Relaxed crystal structures

AgAuSe2 (P21/c), relaxed in r2SCAN:
{"group": "P2_1/c", "cell": {"a": 6.399, "b": 4.638, "c": 6.557, "beta": 109.59}, "sites": [["Ag", "2a", 0, 0, 0], ["Au", "2d", 0.5, 0, 0.5], ["Se", "4e", 0.2703, 0.135, 0.738]]}

AgAuTe (P21/c), relaxed in r2SCAN:
{"group": "P2_1/c", "cell": {"a": 5.499, "b": 7.237, "c": 7.764, "beta": 98.13}, "sites": [["Ag", "4e", 0.2421, 0.0042, 0.4479], ["Au", "4e", 0.5001, 0.75, 0.2531], ["Te", "4e", 0.1778, 0.0012, 0.81]]}
